Relaxed structures: Fm-3m CaF2(111) on P-3m1 Nd2O3(01-11)

4 cells of CaF2(111) on 2 of Nd2O3(01-11), with [10-1] along [2-1-10]; the film is strained by +3.0% and +0.1% in the plane and −1.4% along its normal. The learned potential PET-MAD placed the film on the substrate, for up to three pairs of terminations. DFT then relaxed up to 6 Å on each side of the interface, with the rest of the substrate held and the rest of the film rigid, and the same atoms of each slab alone.

The interface (24 Ca, 48 F, 28 Nd and 42 O atoms), relaxed in r2SCAN+rVV10:
142
Lattice="3.8412 0 0 0 13.6924 0 0 0 51.84" pbc="T T F"
O 1.92 5.877 6.712
O 0 12.723 6.712
Nd 3.838 4.708 7.353
Nd 1.918 11.554 7.353
O 1.921 2.781 7.747
O 0.001 9.628 7.747
Nd 3.84 1.029 7.874
Nd 1.92 7.875 7.874
O 0.001 6.766 8.586
O 1.922 13.612 8.586
O 0.001 4.23 9.641
O 1.922 11.076 9.641
Nd 1.92 3.062 10.33
Nd 0 9.909 10.33
O 3.841 1.26 10.523
O 1.92 8.106 10.523
Nd 0.001 6.3 10.869
Nd 1.922 13.146 10.869
O 1.923 5.154 11.548
O 0.002 12 11.548
O 1.921 2.55 12.703
O 0 9.396 12.703
Nd 0 1.449 13.36
Nd 1.921 8.296 13.36
O 0 6.465 13.611
O 1.921 13.312 13.611
Nd 1.921 4.635 13.862
Nd 0 11.482 13.862
O 0 3.535 14.519
O 1.921 10.382 14.519
O 0 0.933 15.61
O 1.921 7.779 15.61
Nd 0 6.679 16.267
Nd 1.921 13.525 16.267
O 1.921 4.849 16.518
O 0 11.695 16.518
Nd 0 3.019 16.77
Nd 1.921 9.865 16.77
O 1.921 1.919 17.427
O 0 8.765 17.427
O 0 6.163 18.517
O 1.921 13.009 18.517
Nd 1.921 5.063 19.174
Nd 0 11.909 19.174
O 0 3.233 19.426
O 1.921 10.079 19.426
Nd 1.921 1.403 19.677
Nd 0 8.249 19.677
O 0 0.302 20.334
O 1.921 7.149 20.334
O 1.887 4.54 21.421
O 0.033 11.387 21.421
Nd 3.818 3.454 22.099
Nd 1.944 10.3 22.1
O 2.125 1.582 22.385
O 3.636 8.429 22.386
Nd 1.826 6.644 22.585
Nd 0.095 13.491 22.585
O 3.73 5.5 23.277
O 2.032 12.347 23.277
O 0.379 2.926 24.317
O 1.541 9.773 24.317
Nd 2.302 1.797 25.068
O 1.594 7.035 25.149
Nd 3.459 8.644 25.067
O 0.327 0.19 25.15
Nd 0.454 4.937 25.459
Nd 1.466 11.784 25.459
O 2.373 3.873 26.229
O 3.388 10.719 26.229
F 2.709 1.408 27.551
F 3.052 8.254 27.551
F 0.712 5.222 27.88
F 1.207 12.067 27.88
Ca 2.656 3.952 28.468
Ca 3.104 10.798 28.468
Ca 0.879 0.524 28.568
Ca 1.041 7.37 28.569
F 0.792 2.763 29.204
F 1.127 9.609 29.204
F 2.814 6.235 29.366
F 2.948 13.082 29.367
F 2.804 3.939 30.842
F 2.957 10.786 30.842
F 0.985 0.579 30.867
F 0.935 7.425 30.867
Ca 0.91 2.833 31.605
Ca 2.859 6.25 31.628
Ca 1.01 9.679 31.605
Ca 2.903 13.096 31.628
F 2.869 1.686 32.382
F 0.928 5.109 32.367
F 2.892 8.532 32.382
F 0.992 11.956 32.367
F 0.96 2.86 33.944
F 2.881 6.283 33.944
F 0.96 9.707 33.944
F 2.881 13.13 33.944
Ca 2.88 1.715 34.702
Ca 0.96 5.138 34.702
Ca 2.88 8.562 34.702
Ca 0.96 11.985 34.702
F 0.96 0.57 35.459
F 2.881 3.993 35.459
F 0.96 7.416 35.459
F 2.881 10.839 35.459
F 2.881 1.719 37.032
F 0.96 5.142 37.032
F 2.881 8.566 37.032
F 0.96 11.989 37.032
Ca 0.96 0.574 37.79
Ca 2.88 3.997 37.79
Ca 0.96 7.421 37.79
Ca 2.88 10.844 37.79
F 0.96 2.852 38.547
F 2.881 6.275 38.547
F 0.96 9.698 38.547
F 2.881 13.121 38.547
F 0.961 0.595 40.121
F 2.882 4.018 40.121
F 0.961 7.441 40.121
F 2.882 10.864 40.121
Ca 0.959 2.876 40.882
Ca 2.879 6.299 40.882
Ca 0.959 9.722 40.882
Ca 2.879 13.145 40.882
F 2.883 1.734 41.643
F 0.962 5.157 41.643
F 2.883 8.58 41.643
F 0.962 12.003 41.643
F 0.966 2.909 43.187
F 2.886 6.332 43.187
F 0.966 9.755 43.187
F 2.886 13.178 43.187
Ca 2.885 1.764 43.956
Ca 0.964 5.187 43.956
Ca 2.885 8.61 43.956
Ca 0.964 12.034 43.956
F 0.966 0.632 44.737
F 2.887 4.055 44.737
F 0.966 7.479 44.737
F 2.887 10.902 44.737

The slab of P-3m1 Nd2O3(01-11) alone (28 Nd and 42 O atoms), relaxed in r2SCAN+rVV10:
70
Lattice="3.8412 0 0 0 13.6924 0 0 0 33.6" pbc="T T F"
O 1.92 5.877 6.992
O 0 12.723 6.992
Nd 3.838 4.708 7.633
Nd 1.918 11.554 7.633
O 1.921 2.781 8.027
O 0.001 9.628 8.027
Nd 3.84 1.029 8.154
Nd 1.92 7.875 8.154
O 0.001 6.766 8.866
O 1.922 13.612 8.866
O 0.001 4.23 9.921
O 1.922 11.076 9.921
Nd 1.92 3.062 10.61
Nd 0 9.909 10.61
O 3.841 1.26 10.803
O 1.92 8.106 10.803
Nd 0.001 6.3 11.149
Nd 1.922 13.146 11.149
O 1.923 5.154 11.828
O 0.002 12 11.828
O 1.921 2.55 12.982
O 0 9.396 12.982
Nd 0 1.449 13.64
Nd 1.921 8.296 13.64
O 0 6.465 13.891
O 1.921 13.312 13.891
Nd 1.921 4.635 14.142
Nd 0 11.482 14.142
O 0 3.535 14.799
O 1.921 10.382 14.799
O 0 0.933 15.89
O 1.921 7.779 15.89
Nd 0 6.679 16.547
Nd 1.921 13.525 16.547
O 1.921 4.849 16.798
O 0 11.695 16.798
Nd 0 3.019 17.05
Nd 1.921 9.865 17.05
O 1.921 1.919 17.707
O 0 8.765 17.707
O 0 6.163 18.797
O 1.921 13.009 18.797
Nd 1.921 5.063 19.454
Nd 0 11.909 19.454
O 0 3.233 19.706
O 1.921 10.079 19.706
Nd 1.921 1.403 19.957
Nd 0 8.249 19.957
O 0 0.302 20.614
O 1.921 7.149 20.614
O 1.92 4.522 21.696
O 0.001 11.368 21.696
Nd 0 3.428 22.353
Nd 1.921 10.274 22.353
O 1.922 1.601 22.695
O 3.84 8.447 22.695
Nd 1.92 6.605 22.902
Nd 0.001 13.451 22.902
O 3.84 5.477 23.545
O 1.922 12.323 23.545
O 0.002 2.921 24.584
O 1.919 9.768 24.584
Nd 1.922 1.824 25.243
Nd 3.84 8.67 25.243
O 0.004 0.095 25.396
O 1.918 6.941 25.396
Nd 0.002 4.927 25.771
Nd 1.918 11.773 25.771
O 1.922 3.831 26.422
O 3.839 10.677 26.422

The strained slab of Fm-3m CaF2(111) alone (24 Ca and 48 F atoms), relaxed in r2SCAN+rVV10:
72
Lattice="3.8412 0 0 0 13.6924 0 0 0 30.24" pbc="T T F"
F 2.879 1.733 6.652
F 0.959 5.156 6.652
F 2.879 8.579 6.653
F 0.958 12.003 6.652
Ca 0.958 0.603 7.418
Ca 2.878 4.026 7.418
Ca 0.958 7.449 7.418
Ca 2.878 10.872 7.418
F 0.958 2.879 8.182
F 2.879 6.302 8.183
F 0.958 9.725 8.183
F 2.878 13.148 8.183
F 0.957 0.628 9.727
F 2.878 4.051 9.727
F 0.957 7.474 9.727
F 2.877 10.897 9.727
Ca 0.956 2.908 10.492
Ca 2.877 6.331 10.491
Ca 0.956 9.754 10.492
Ca 2.877 13.177 10.492
F 2.877 1.764 11.249
F 0.956 5.187 11.249
F 2.877 8.611 11.249
F 0.956 12.034 11.249
F 0.955 2.934 12.819
F 2.875 6.357 12.819
F 0.955 9.78 12.819
F 2.875 13.203 12.819
Ca 2.875 1.789 13.577
Ca 0.955 5.212 13.577
Ca 2.875 8.635 13.577
Ca 0.955 12.058 13.577
F 0.955 0.643 14.334
F 2.875 4.067 14.334
F 0.955 7.49 14.334
F 2.875 10.913 14.334
F 2.875 1.793 15.907
F 0.955 5.216 15.907
F 2.875 8.639 15.907
F 0.955 12.062 15.907
Ca 0.955 0.648 16.665
Ca 2.875 4.071 16.665
Ca 0.955 7.494 16.665
Ca 2.875 10.917 16.665
F 0.955 2.925 17.422
F 2.875 6.349 17.422
F 0.955 9.772 17.422
F 2.875 13.195 17.422
F 0.956 0.669 18.996
F 2.877 4.092 18.996
F 0.956 7.515 18.996
F 2.877 10.938 18.996
Ca 0.954 2.949 19.757
Ca 2.874 6.372 19.757
Ca 0.954 9.796 19.757
Ca 2.874 13.219 19.757
F 2.878 1.808 20.518
F 0.957 5.231 20.518
F 2.878 8.654 20.518
F 0.957 12.077 20.518
F 0.961 2.983 22.062
F 2.881 6.406 22.062
F 0.961 9.829 22.062
F 2.881 13.252 22.062
Ca 2.879 1.838 22.831
Ca 0.959 5.261 22.831
Ca 2.879 8.684 22.831
Ca 0.959 12.107 22.831
F 0.961 0.706 23.612
F 2.882 4.129 23.612
F 0.961 7.552 23.612
F 2.882 10.975 23.612
